Relaxed structures: Fm-3m Ag(111) on Fm-3m Cs2PbCl6(111)

7 cells of Ag(111) on 1 of Cs2PbCl6(111), with [3-1-2] along [10-1]; the film is strained by −3.9% and −3.9% in the plane and +3.3% along its normal. The learned potential PET-MAD placed the film on the substrate, for up to three pairs of terminations. DFT then relaxed up to 6 Å on each side of the interface, with the rest of the substrate held and the rest of the film rigid, and the same atoms of each slab alone.

The interface (Ag35Cl24Cs8Pb4), relaxed in r2SCAN+rVV10:
71
Lattice="7.3373 0 0 -3.6687 6.3543 0 0 0 48" pbc="T T F"
Cl 1.806 1.052 6.964
Cl 5.523 1.052 6.97
Cl 3.66 4.272 6.962
Cs 0 4.238 7.05
Pb -0.001 0.006 8.401
Cl -0.002 2.07 9.9
Cl -1.884 5.326 9.896
Cl 1.88 5.327 9.895
Cs 3.668 2.123 9.973
Cs 0 0 12.962
Cl 3.669 0.041 12.991
Cl 1.87 3.157 12.991
Cl 5.468 3.157 12.991
Pb 3.669 2.118 14.459
Cl 1.87 1.079 15.928
Cl 5.468 1.079 15.928
Cl 3.669 4.195 15.928
Cs 0 4.236 15.957
Cs 3.669 2.118 18.953
Cl 0 2.159 18.981
Cl -1.799 5.275 18.981
Cl 1.799 5.275 18.981
Pb 0 4.236 20.45
Cs 0 0 21.948
Cl -1.799 3.198 21.919
Cl 1.799 3.198 21.919
Cl 0 6.314 21.919
Cs -0.027 4.222 24.778
Cl 1.794 1.021 25.105
Cl 5.474 1.056 25.122
Cl 3.613 4.222 25.11
Pb 3.627 6.331 26.668
Cs 3.608 2.097 27.686
Cl 0.493 2.175 29.108
Cl -2.094 4.733 29.107
Cl 1.42 5.708 29.091
Ag -0.102 4.198 31.191
Ag 4.088 0.575 31.343
Ag 4.607 3.28 31.348
Ag -0.643 1.47 31.363
Ag 2.004 2.379 31.351
Ag 2.526 5.094 31.372
Ag -2.197 6.028 31.367
Ag 2.509 0.864 33.744
Ag 5.137 1.771 33.742
Ag 0.411 2.695 33.732
Ag 3.04 3.594 33.746
Ag -1.665 4.496 33.735
Ag 0.93 5.394 33.733
Ag 3.562 6.313 33.751
Ag 5.651 0.241 36.166
Ag 0.934 1.149 36.166
Ag 3.554 2.057 36.166
Ag -1.163 2.964 36.166
Ag 1.458 3.872 36.166
Ag 4.078 4.78 36.166
Ag -0.638 5.688 36.166
Ag 4.083 0.543 38.587
Ag -0.633 1.451 38.587
Ag 1.987 2.359 38.587
Ag 4.608 3.266 38.587
Ag -0.109 4.174 38.587
Ag 2.511 5.082 38.587
Ag -2.206 5.99 38.587
Ag 2.511 0.846 41.038
Ag 5.131 1.754 41.038
Ag 0.415 2.662 41.038
Ag 3.035 3.569 41.038
Ag -1.682 4.477 41.038
Ag 0.939 5.385 41.038
Ag 3.559 6.293 41.038

The strained slab of Fm-3m Ag(111) alone (Ag35), relaxed in r2SCAN+rVV10:
35
Lattice="7.3373 0 0 -3.6687 6.3543 0 0 0 23.04" pbc="T T F"
Ag 4.078 0.56 6.648
Ag -0.639 1.468 6.648
Ag 1.982 2.375 6.648
Ag 4.602 3.283 6.648
Ag -0.115 4.191 6.648
Ag 2.506 5.098 6.648
Ag -2.211 6.006 6.648
Ag 2.506 0.864 9.099
Ag 5.126 1.772 9.099
Ag 0.409 2.679 9.099
Ag 3.03 3.587 9.099
Ag -1.687 4.495 9.099
Ag 0.933 5.403 9.099
Ag 3.554 6.31 9.099
Ag 5.648 0.261 11.52
Ag 0.931 1.168 11.52
Ag 3.552 2.076 11.52
Ag -1.165 2.984 11.52
Ag 1.456 3.892 11.52
Ag 4.076 4.799 11.52
Ag -0.641 5.707 11.52
Ag 4.081 0.563 13.941
Ag -0.636 1.471 13.941
Ag 1.985 2.378 13.941
Ag 4.605 3.286 13.941
Ag -0.111 4.194 13.941
Ag 2.509 5.102 13.941
Ag -2.208 6.01 13.941
Ag 2.509 0.866 16.392
Ag 5.129 1.774 16.392
Ag 0.412 2.681 16.392
Ag 3.033 3.589 16.392
Ag -1.684 4.497 16.392
Ag 0.936 5.405 16.392
Ag 3.557 6.312 16.392
